Relaxed surfaces of RhSnS (Pbca)

Miller indices refer to the conventional cell with roughly a = 6.2 Å, b = 6.3 Å, c = 11.2 Å. A slab's termination, or an adsorbate's site, needn't be the most stable one. Unless it was free, the lattice is the bulk crystal's, which may come from another functional.

A (001) slab (8 Rh, 8 S and 8 Sn atoms), relaxed in r2SCAN:
24
Lattice="6.1866 0 0 0 6.2024 0 0 0 24.3217" pbc="T T F"
S 1.432 4.005 7.153
S 4.525 5.299 7.153
Rh 5.501 3.273 7.682
Rh 2.408 6.03 7.682
Sn 6.115 0.719 8.376
Sn 3.022 2.382 8.376
Sn 0.012 3.891 10.094
Sn 3.105 5.412 10.094
Rh 5.463 0.09 10.974
Rh 2.37 3.011 10.974
S 1.475 0.827 11.328
S 4.568 2.274 11.328
S 1.619 3.928 12.993
S 4.712 5.375 12.993
Rh 3.817 3.191 13.347
Rh 0.723 6.112 13.347
Sn 3.082 0.79 14.227
Sn 6.175 2.311 14.227
Sn 3.165 3.82 15.945
Sn 0.071 5.484 15.945
Rh 3.779 0.172 16.639
Rh 0.686 2.929 16.639
S 1.662 0.904 17.168
S 4.755 2.197 17.168

A (010) slab (16 Rh, 16 S and 16 Sn atoms), relaxed in r2SCAN:
48
Lattice="6.2024 0 0 0 11.6102 0 0 0 26.7026" pbc="T T F"
Sn 2.306 8.024 7.672
Sn 5.407 9.392 7.672
Rh 0.025 6.975 8.081
Rh 3.126 10.44 8.081
S 3.957 0.936 8.563
S 0.855 4.869 8.563
S 4.015 6.401 8.641
S 0.914 11.014 8.641
Rh 6.06 1.232 9.623
Rh 2.959 4.573 9.623
Sn 2.326 2.052 10.165
Sn 5.427 3.753 10.165
Sn 0.735 7.879 10.419
Sn 3.836 9.537 10.419
Rh 3.162 7.026 10.97
Rh 0.061 10.389 10.97
S 5.353 0.844 11.695
S 2.252 4.961 11.695
S 5.31 6.603 11.91
S 2.209 10.812 11.91
Rh 3.163 1.18 12.62
Rh 0.062 4.625 12.62
Sn 0.755 2.097 13.307
Sn 3.857 3.708 13.307
Sn 2.346 7.902 13.395
Sn 5.447 9.513 13.395
Rh 6.141 6.985 14.083
Rh 3.04 10.43 14.083
S 3.993 0.798 14.793
S 0.892 5.007 14.793
S 3.951 6.649 15.007
S 0.849 10.766 15.007
Rh 6.141 1.221 15.733
Rh 3.04 4.584 15.733
Sn 2.366 2.074 16.283
Sn 5.467 3.732 16.283
Sn 0.775 7.857 16.538
Sn 3.876 9.558 16.538
Rh 3.244 7.038 17.08
Rh 0.142 10.378 17.08
S 5.289 0.596 18.062
S 2.187 5.209 18.062
S 5.347 6.741 18.14
S 2.246 10.674 18.14
Rh 3.076 1.17 18.622
Rh 6.178 4.635 18.622
Sn 0.795 2.218 19.03
Sn 3.896 3.587 19.03

A (101) slab (16 Rh, 16 S and 16 Sn atoms), relaxed in r2SCAN:
48
Lattice="6.1866 0 0 0 13.1631 0 0 0 24.7749" pbc="T T F"
S 1.323 6.64 6.994
Sn 5.843 10.306 7.582
S 1.548 1.715 7.887
Rh 5.441 6.248 7.877
Rh 0.586 12.779 8.008
Sn 3.101 5.289 8.123
Sn 3.131 9.498 8.563
S 4.629 12.927 8.575
Rh 5.558 1.828 8.901
Rh 0.773 8.327 8.884
Sn 0.02 4.322 9.391
S 4.768 7.622 9.462
S 1.659 12.055 9.819
Sn 3.094 2.22 9.856
Rh 3.87 11.441 10.328
Rh 2.393 4.78 10.585
S 1.652 6.97 10.692
Sn 0.074 10.201 10.711
Sn 0.025 1.504 11.381
S 4.603 4.748 11.411
Rh 2.389 0.282 11.581
Rh 3.836 6.941 11.555
Sn 3.151 9.514 12.049
S 4.597 12.772 12.083
S 1.504 4.062 12.692
Sn 0.058 7.32 12.726
Rh 5.482 3.388 13.194
Rh 0.743 9.893 13.22
Sn 3.118 2.167 13.394
S 1.51 12.086 13.364
Sn 3.168 6.633 14.064
S 4.746 9.864 14.082
Rh 5.486 12.054 14.19
Rh 0.776 5.393 14.447
Sn 0.001 1.45 14.919
S 4.752 4.778 14.956
S 1.674 9.212 15.313
Sn 3.114 12.512 15.384
Rh 2.465 1.842 15.874
Rh 3.867 8.507 15.891
S 1.535 3.907 16.2
Sn 0.037 7.336 16.212
Sn 0.007 11.545 16.652
Rh 3.679 4.055 16.767
S 4.641 1.956 16.888
Rh 2.348 10.586 16.898
Sn 2.749 6.528 17.193
S 4.417 10.193 17.781
